Relaxed structures: amorphous Ge27In15Te58

A learned potential made each cell by melting and quenching, and DFT then relaxed it at 0 K.

A cell of the glass, with its volume free (Ge26In14Te56), relaxed in r2SCAN+rVV10:
96
Lattice="14.6882 0 0 0 14.6882 0 0 0 14.6882" pbc="T T T"
Ge 2.32 6.007 0.029
Te 1.37 3.501 0.268
Te 8.439 7.913 0.285
Te 14.13 13.825 0.341
Te 4.961 5.413 0.643
Ge 10.936 8.787 0.984
Ge 0.738 9.356 1.407
Te 12.627 2.837 1.547
Ge 3.213 9.695 1.546
Te 5.38 0.85 1.603
Ge 11.45 12.777 1.733
In 3.633 3.017 1.766
Te 8.995 14.241 1.795
Te 7.8 3.509 2.096
Te 0.079 6.985 2.135
Ge 8.756 5.993 2.18
Te 7.197 10.865 2.42
Ge 13.849 0.597 2.453
Te 3.544 12.106 2.487
Te 11.294 6.217 2.647
Te 9.949 10.531 2.933
In 10.36 1.759 2.972
Te 14.19 11.054 2.981
Te 4.062 7.972 3.339
Te 1.541 0.688 3.413
Te 12.115 14.143 4.059
Ge 1.827 6.608 4.259
Te 3.656 4.251 4.353
Ge 6.022 13.152 4.372
Te 7.843 6.765 4.527
Ge 10.589 7.921 4.694
Ge 13.142 9.244 4.686
In 6.48 9.373 4.736
Ge 2.726 10.82 4.792
Te 13.892 4.57 4.861
In 1.422 2.836 5.182
Te 9.512 2.693 5.52
Te 5.106 0.809 5.683
Te 8.572 13.105 5.74
Te 0.643 8.542 6.147
Te 1.212 12.748 6.115
Te 4.993 11.321 6.238
Te 12.193 11.241 6.357
Ge 5.698 5.173 6.601
Ge 13.974 6.387 6.83
In 11.912 3.537 6.886
Ge 10.042 0.399 6.963
Te 11.384 6.551 7.047
Te 8.371 9.264 7.065
In 3.015 14.54 7.312
Te 13.387 0.996 7.396
Ge 6.672 14.016 7.649
Te 4.565 7.452 7.767
Te 1.303 2.091 7.907
Te 8.138 5.217 7.974
Ge 11.217 9.537 8.283
In 14.384 11.612 8.274
Te 4.597 3.422 8.517
Ge 7.653 11.502 8.552
Te 0.498 5.594 8.946
Te 8.393 0.955 9.008
Ge 7.204 7.649 9.001
Te 13.732 9.132 9.554
Te 10.234 11.82 9.61
Te 10.989 3.514 9.67
Te 4.273 14.189 9.782
Ge 7.054 3.521 9.864
Te 3.039 10.327 9.936
In 4.174 5.795 10.046
Ge 12.401 1.129 10.097
Te 9.963 7.722 10.434
Te 14.613 13.297 10.514
In 13.209 4.846 10.83
Te 6.624 10.264 10.916
Ge 2.468 12.704 10.908
Ge 9.179 10.095 11.304
Te 14.402 2.34 11.613
Te 6.578 5.924 11.686
Te 4.375 2.354 12.025
Te 2.104 6.215 11.955
In 12.739 9.161 12.179
In 2.507 9.009 12.343
Te 10.634 0.114 12.481
Te 7.134 13.323 12.835
In 9.904 6.475 12.983
Te 12.867 6.497 13.181
Te 10.101 3.757 13.316
Ge 5.829 4.004 13.323
Te 10.635 10.678 13.44
Te 2.623 13.119 13.446
In 4.865 0.077 13.628
Te 0.275 10.266 13.643
In 12.814 1.299 13.764
Ge 8.563 0.413 14.027
Te 4.639 9.321 14.13
Ge 7.864 2.839 14.235

A cell of the glass, with its volume free (Ge28In16Te60), relaxed in r2SCAN+rVV10:
104
Lattice="15.0919 0 0 0 15.0919 0 0 0 15.0919" pbc="T T T"
In 4.8 3.214 0.105
Te 14.327 12.943 0.21
In 12.36 10.822 0.409
Te 9.632 7.557 0.533
Ge 1.107 1.729 0.593
Te 14.097 8.54 0.684
Te 6.281 1.004 1.016
Ge 1.244 5.793 1.006
In 4.962 10.838 0.962
Te 13.923 4.345 1.086
Te 3.465 8.422 1.218
In 12.084 6.519 1.304
Te 2.335 14.761 1.812
Te 2.65 3.559 1.905
Te 12.319 0.677 2.44
Ge 14.507 2.112 2.42
Te 10.887 11.248 2.733
Ge 9.82 8.81 2.84
Te 1.821 11.219 2.775
Te 5.652 12.857 2.837
Ge 0.176 13.335 2.78
Te 8.849 3.796 3.054
In 15.023 9.166 3.313
Te 5.563 5.492 3.527
Te 8.824 14.757 3.565
Ge 10.258 1.732 3.814
Te 7.376 9.133 3.802
In 3.681 7.556 3.867
Te 11.643 7.292 4.118
Ge 7.924 11.903 4.241
Te 0.965 6.672 4.29
In 2.677 0.693 4.488
Te 5.435 1.451 4.537
Te 0.376 2.332 4.863
Ge 4.21 11.775 5.014
Te 13.368 10.635 5.052
In 13.912 14.656 5.073
In 10.048 5.12 5.209
Ge 5.127 3.916 5.518
Te 11.643 2.787 5.858
Te 4.251 9.063 6.142
Te 2.379 13.576 6.1
Ge 6.846 7.898 6.316
Te 10.094 10.636 6.602
Te 6.497 12.296 6.591
Te 2.851 4.051 6.807
Ge 0.286 7.32 6.936
Te 13.464 5.604 7.105
Ge 11.493 8.267 7.11
Te 0.089 9.91 7.111
In 6.314 1.202 7.263
Te 6.988 3.938 7.3
Te 8.87 0.002 7.448
Ge 7.709 10.044 7.451
Ge 12.461 13.664 7.541
Te 9.383 6.574 7.551
Te 14.945 12.83 8.366
In 10.566 2.122 8.522
Te 4.997 7.008 8.571
Ge 1.566 0.376 9.124
Te 13.002 0.716 9.241
Ge 3.533 3.395 9.252
Te 3.279 11.354 9.322
Te 4.475 0.886 9.386
Te 1.228 6.885 9.426
Te 10.964 12.323 9.556
Te 12.37 8.628 9.721
Te 10.614 4.71 9.783
Ge 13.435 6.084 9.821
Te 1.028 3.044 9.941
Ge 8.565 13.734 9.853
In 5.132 9.414 10.087
Te 7.782 10.309 10.089
Ge 4.963 5.107 10.44
In 1.73 9.431 10.601
Ge 14.663 12.837 11.003
Te 9.409 0.976 11.11
Te 6.903 3.497 11.132
Ge 12.415 13.863 11.065
Te 8.157 7.446 11.596
Te 1.424 14.522 11.73
In 10.819 8.164 12.054
Te 14.804 10.525 12.23
Ge 11.356 3.91 12.343
Te 6.57 13.696 12.355
Ge 3.931 6.012 12.58
Te 3.844 8.649 12.555
Ge 11.211 0.066 12.781
Ge 1.043 2.394 12.804
Te 3.751 1.961 12.868
Ge 7.826 5.18 12.886
Te 11.011 10.966 12.989
Te 12.577 6.16 13.12
Te 1.468 5.322 13.333
Te 12.834 1.957 13.475
Ge 7.832 0.961 13.603
In 8.473 12.16 13.868
Te 3.405 12.068 13.981
Te 9.486 3.68 14.233
In 4.607 14.642 14.275
Te 5.791 5.813 14.552
Te 7.364 9.931 14.997
Te 9.823 14.499 14.96
Ge 1.157 10.899 15.082

A cell of the glass, with its volume free (Ge26In14Te56), relaxed in r2SCAN+rVV10:
96
Lattice="14.5366 0 0 0 14.5366 0 0 0 14.5366" pbc="T T T"
Te 11.815 10.412 0.02
In 5.623 5.758 0.427
Te 2.944 6.643 0.411
Te 4.387 11.538 0.387
Ge 6.393 1.925 0.902
Te 9.309 6.724 1.024
Te 9.036 11.203 1.009
Ge 9.369 14.096 1.138
Te 3.784 1.369 1.24
Te 9.999 2.742 1.456
Te 13.571 0.984 1.886
Ge 12.953 3.748 2.4
In 12.476 11.661 2.532
Te 12.704 6.991 2.738
Te 5.661 8.567 2.772
Ge 6.116 11.335 2.783
Te 7.209 14.422 2.841
Te 1.273 4.24 2.865
Te 6.289 4.449 2.85
Te 0.733 12.088 2.861
Ge 9.018 4.77 2.958
Te 1.787 8.578 3.243
Ge 1.234 0.204 3.357
Ge 8.353 8.654 3.403
Te 11.548 14.205 3.377
Ge 0.396 6.447 4.133
Te 11.78 9.57 4.379
Te 3.997 11.81 4.473
Ge 10.794 6.007 4.697
Te 8.089 11.126 4.854
Ge 3.997 8.849 4.968
In 0.202 10.166 5.08
Te 12.294 3.756 5.209
Te 4.122 1.358 5.264
In 8.203 0.167 5.539
In 1.876 3.208 5.456
Te 7.975 7.035 5.63
Te 4.044 5.765 5.722
Te 0.169 0.729 5.836
Te 8.372 3.034 5.939
Ge 11.118 11.405 6.304
In 5.619 3.521 6.452
Ge 13.907 5.606 6.473
Ge 7.736 9.353 6.709
Te 10.64 13.973 6.831
Ge 4.898 11.899 6.953
Ge 2.449 0.531 7.337
Te 11.754 7.041 7.335
Te 13.561 11.643 7.256
Te 1.606 8.753 7.507
Te 2.478 12.43 7.804
Te 6.496 13.881 7.825
Te 5.448 9.511 7.955
Te 1.154 3.812 8.206
In 2.707 6.202 8.199
Te 9.773 9.98 8.293
Te 11.683 2.251 8.455
Ge 9.328 3.684 8.512
In 13.519 8.908 8.557
Te 5.213 3.012 9.198
Te 7.681 6.632 9.241
In 8.514 12.406 9.256
Ge 2.5 1.771 9.755
Te 0.007 0.506 9.951
Te 8.148 1.785 10.132
Ge 10.589 1.025 10.508
Te 14.311 6.664 10.486
Ge 5.998 5.104 10.596
Te 3.969 6.771 10.707
Ge 1.477 12.668 10.804
Te 12.926 10.518 10.883
Te 10.56 13.048 11.025
Te 6.758 10.899 11.076
Te 3.913 13.912 11.137
Te 2.563 9.953 11.271
Te 10.432 5.026 11.43
In 8.155 8.409 11.377
Ge 12.963 3.922 11.556
Te 11.019 7.848 11.58
Ge 0.207 8.906 11.829
Te 2.733 3.308 12.313
Ge 14.353 0.912 12.541
Ge 1.798 5.813 12.467
Te 11.747 1.63 12.797
Te 6.464 3.775 13.068
Te 7.459 0.184 13.514
Te 0.529 13.073 13.527
In 3.918 8.989 13.578
In 7.001 11.972 13.681
Te 6.654 8.192 13.805
In 3.261 13.987 13.839
In 9.165 4.431 13.901
Te 13.813 4.77 14.011
Ge 0.946 2.572 14.173
Te 0.024 9.024 14.423
Ge 12.042 7.557 14.502

A cell of the glass, with its volume free (Ge28In16Te60), relaxed in r2SCAN+rVV10:
104
Lattice="15.117 0 0 0 15.117 0 0 0 15.117" pbc="T T T"
Te 7.263 8.067 0.018
Te 11.638 0.137 0.41
Te 0.159 7.672 0.513
Te 10.149 10.693 0.551
Ge 12.398 8.709 0.716
In 11.427 4.411 0.806
Te 3.846 14.917 0.769
In 5.373 6.127 1.039
In 11.681 12.765 1.645
Te 8.178 1.06 1.705
Te 2.782 4.299 1.67
Ge 0.354 5.361 1.666
Te 14.428 12.166 1.716
In 13.57 1.611 1.824
Ge 1.629 9.626 1.859
Ge 5.794 2.525 1.965
Te 10.901 6.832 2.163
Te 3.85 8.05 2.611
Te 7.209 4.747 2.794
Te 7.228 11.755 2.78
Te 0.849 0.907 3.001
Te 11.356 2.797 3.176
In 4.842 10.558 3.528
Te 2.86 12.519 3.597
Ge 8.349 14.816 4.027
Ge 14.208 11.18 4.081
Te 4.555 1.649 4.239
Te 14.927 5.397 4.191
Te 11.935 9.877 4.197
Ge 2.396 3.493 4.3
In 12.111 5.3 4.273
Te 10.739 13.62 4.266
Te 0.714 9.146 4.374
Ge 6.182 13.604 4.472
Te 8.128 8.34 4.75
Ge 9.458 11.255 5.076
In 6.397 6.114 5.157
In 14.931 0.451 5.541
Te 3.559 5.933 5.485
Te 8.926 1.626 5.789
Ge 2.081 11.281 5.884
Te 4.562 9.585 6.222
Te 14.625 12.771 6.154
In 6.193 2.253 6.44
Te 12.898 2.301 6.403
Te 10.595 5.228 6.612
Ge 9.813 7.736 6.653
Te 7.479 12.762 6.767
Ge 12.04 9.039 6.926
Te 1.729 1.611 7.399
Te 3.374 13.464 7.496
Te 6.817 4.75 7.608
Te 0.479 5.625 7.612
Te 10.748 11.229 7.667
Ge 5.287 11.626 7.657
Ge 14.808 3.148 7.914
Ge 4.111 5.036 8.001
Te 14.653 9.576 8.148
Te 11.928 14.417 8.15
In 8.523 0.417 8.428
Te 5.799 0.982 8.881
Te 8.406 7.866 8.892
Ge 14.296 7.236 9.245
Te 4.281 7.415 9.196
Ge 8.449 10.55 9.373
Te 11.689 7.194 9.509
Te 2.188 10.247 9.56
Te 0.012 13.693 9.807
Ge 2.486 12.869 9.913
Ge 12.154 1.019 10.082
Te 5.66 10.706 10.118
Ge 11.622 12.685 10.24
Te 9.865 2.352 10.257
Te 14.133 2.803 10.459
Te 8.975 13.533 10.464
Ge 1.15 1.061 10.727
Te 3.16 3.523 10.85
In 2.821 6.248 11.227
In 11.885 9.13 11.579
Ge 6.155 13.21 11.599
Te 0.104 6.948 11.659
Te 6.611 5.727 11.922
Te 9.184 9.882 11.946
Ge 3.675 13.611 12.057
Te 12.266 14.63 12.216
Ge 9.323 0.547 12.327
In 1.435 9.593 12.259
Te 6.569 0.861 12.403
In 14.983 13.202 12.608
Ge 5.988 8.309 12.683
Te 13.862 10.566 13.075
Te 0.55 0.736 13.513
Ge 3.225 0.683 13.485
Ge 3.145 3.241 13.513
Ge 9.489 12.147 13.451
Te 11.712 7.118 13.646
Te 3.433 7.763 13.577
In 8.954 6.244 13.723
Te 2.358 11.971 13.699
Te 6.765 12.067 13.983
Te 5.77 4.021 14.106
Te 9.516 3.544 14.156
In 6.476 14.727 14.995
Te 14.134 3.804 15.094

A cell of the glass, with its volume free (Ge26In14Te56), relaxed in r2SCAN+rVV10:
96
Lattice="14.7435 0 0 0 14.7435 0 0 0 14.7435" pbc="T T T"
In 6.346 8.896 0.043
Te 11.701 0.792 0.375
Te 4.414 6.755 0.407
Te 7.625 14.556 0.411
Te 11.024 11.178 0.829
In 2.656 9.182 0.923
In 8.276 2.553 1.295
Ge 13.139 13.257 1.3
Te 11.562 6.848 1.388
Ge 14.187 7.436 1.423
Te 4.123 0.517 1.524
Te 0.781 5.219 1.688
Ge 12.457 4.192 2.065
In 3.88 12.6 2.123
Te 6.023 3.976 2.324
Te 1.262 11.572 2.373
Te 7.729 8.524 2.469
Te 14.343 1.182 2.788
Ge 9.419 11.53 3.059
Te 10.025 3.36 3.357
In 2.337 1.17 3.562
Te 3.337 8.284 3.615
Te 10.454 14.097 3.727
Te 14.388 8.415 3.89
Ge 5.741 9.338 3.92
Te 6.001 11.891 3.87
In 11.511 7.299 4.253
Te 6.631 0.458 4.478
Ge 8.197 5.358 4.461
Ge 12.889 14.709 4.636
Ge 5.68 2.93 4.692
Te 13.005 4.769 4.679
Ge 1.667 10.252 4.726
Te 10.956 10.133 4.857
Te 3.154 3.342 5.12
Ge 0.619 6.119 5.142
Te 2.622 13.68 5.262
Te 13.931 12.596 5.838
In 8.993 0.024 6.13
Te 6.496 8.165 6.141
Ge 5.191 13.573 6.291
Te 9.974 6.402 6.43
Te 7.073 4.033 6.549
In 9.062 9.204 6.732
Ge 12.509 1.05 6.834
Te 14.69 2.469 7.089
Te 13.917 7.107 7.228
Te 3.747 10.815 7.158
Te 10.272 2.246 7.265
Te 3.252 6.713 7.267
Te 8.076 12.366 7.387
In 1.808 0.424 7.526
Te 12.475 13.465 8.036
Te 4.563 0.896 8.24
Ge 4.921 8.663 8.332
Ge 1.318 7.986 8.42
Ge 1.748 10.447 8.964
Ge 0.601 4.719 9.202
Te 13.575 10.387 9.413
Te 9.488 9.044 9.556
Te 1.385 13.251 9.584
Ge 5.226 11.294 9.827
Ge 4.02 13.567 9.876
In 8.96 11.81 9.978
Te 10.678 4.967 10.096
Te 7.896 1.591 10.391
Ge 12.847 7.913 10.427
Ge 13.212 4.284 10.612
Te 6.877 5.651 10.623
Te 4.007 5.999 10.666
Te 12.631 1.681 10.846
Te 1.438 2.668 10.885
Te 0.851 7.066 10.859
Ge 7.064 8.453 10.889
Ge 4.188 2.509 11.003
Te 3.112 10.246 11.197
Ge 10.032 2.762 11.377
Te 10.836 13.362 11.418
In 12.92 11.449 11.971
Te 6.999 11.868 11.981
Te 3.968 0.021 12.238
In 6.811 14.711 12.417
Te 12.02 8.938 12.754
Te 13.346 5.074 13.132
Ge 3.392 5.366 13.165
Te 8.482 8.091 13.209
In 13.87 0.964 13.308
Ge 7.078 5.491 13.4
Te 4.858 3.268 13.565
Te 14.658 12.951 13.639
Te 9.408 3.93 13.73
Ge 1.042 4.509 13.879
Te 0.31 8.832 14.192
In 10.052 13.434 14.18
Te 4.521 11.031 14.516
Te 1.393 2.023 14.554

A cell of the glass, with its volume free (Ge28In16Te60), relaxed in r2SCAN+rVV10:
104
Lattice="15.0336 0 0 0 15.0336 0 0 0 15.0336" pbc="T T T"
In 14.382 5.321 0.029
Te 3.758 2.258 0.257
Te 8.698 8.722 0.729
Te 5.254 11.537 0.655
Te 6.9 4.601 0.948
Te 2.008 5.611 0.971
Te 14.516 2.531 1.233
Ge 9.544 4.615 1.223
Te 10.58 2.184 1.462
Te 0.81 9.391 1.543
Ge 14.455 13.38 1.625
Te 1.971 13.803 1.722
Ge 6.567 9.635 1.898
Te 12.836 6.684 2.065
Ge 2.007 3.198 2.229
Ge 7.736 1.356 2.303
In 3.29 10.469 2.432
Te 4.727 7.901 2.492
Te 11.776 10.314 2.542
Ge 14.288 11.149 2.673
In 10.82 12.977 2.731
Te 5.065 0.551 3.015
Te 12.992 14.781 3.297
In 10.56 5.441 3.566
In 6.434 5.381 3.663
Te 8.781 14.355 3.978
Te 14.878 7.079 4.06
Te 7.468 10.547 4.192
In 5.974 13.154 4.255
Te 8.13 3.167 4.606
Te 3.882 4.408 4.623
Te 3.543 11.782 4.865
Te 1.759 0.676 5.122
Te 12.35 3.513 5.059
Te 10.027 7.62 5.223
Ge 12.219 9.34 5.163
Te 14.973 11.244 5.175
In 5.593 2.072 5.417
Ge 5.345 9.306 5.47
In 14.606 14.023 5.683
Ge 14.028 5.367 5.912
Te 7.036 6.977 6.056
Te 11.436 11.679 6.42
Te 1.649 8.159 6.569
Ge 4.822 5.584 6.878
Te 5.598 14.558 6.921
Ge 14.156 8.846 7.211
Te 8.541 11.638 7.169
Ge 2.961 14.739 7.198
Te 9.025 1.127 7.424
Te 0.82 4.069 7.376
In 11.115 3.064 7.672
Ge 2.532 6.097 7.911
Te 12.76 6.544 7.926
Te 5.77 10.784 7.934
Te 13.486 14.919 8.028
Te 5.317 3.292 8.08
Te 1.962 12.583 8.235
Te 9.055 4.912 8.45
Te 9.622 8.621 8.976
In 8.94 13.819 8.969
In 11.685 10.705 9.07
Te 2.346 1.314 9.242
Ge 7.73 2.699 9.41
Ge 7.131 9.251 9.608
Ge 14.279 5.038 9.664
Te 14.337 9.89 9.73
Ge 0.469 14.273 9.792
Te 12.685 2.934 9.941
Te 6.044 6.901 9.878
Te 2.147 6.22 10.511
Ge 10.372 6.304 10.452
Te 11.228 13.051 10.561
Te 6.551 13.88 10.559
Te 3.346 10.303 10.662
Ge 13.297 7.697 11.124
In 4.431 0.765 11.17
Ge 4.025 7.917 11.21
Te 9.372 1.357 11.854
Te 5.576 3.17 11.984
Te 7.137 10.458 11.992
Te 1.062 3.322 12.279
Te 8.619 5.705 12.532
In 9.831 11.496 12.507
Te 11.287 8.924 12.66
Te 3.198 13.731 12.687
Ge 8.213 14.038 12.722
Te 13.431 0.339 12.786
Te 14.395 11.553 12.892
Te 12.292 4.645 13.183
Te 0.049 7.701 13.193
In 7.215 7.996 13.497
Ge 3.209 4.404 13.619
In 2.685 10.589 13.674
In 11.291 2.044 13.81
Ge 7.505 2.426 13.765
Te 4.435 7.587 13.783
Ge 0.351 1.596 14.02
Ge 13.416 9.501 14.408
Ge 13.322 13.302 14.439
Ge 10.491 6.21 14.488
Ge 2.285 0.192 14.567
Te 6.791 15.013 14.708
Te 10.723 13.205 14.837
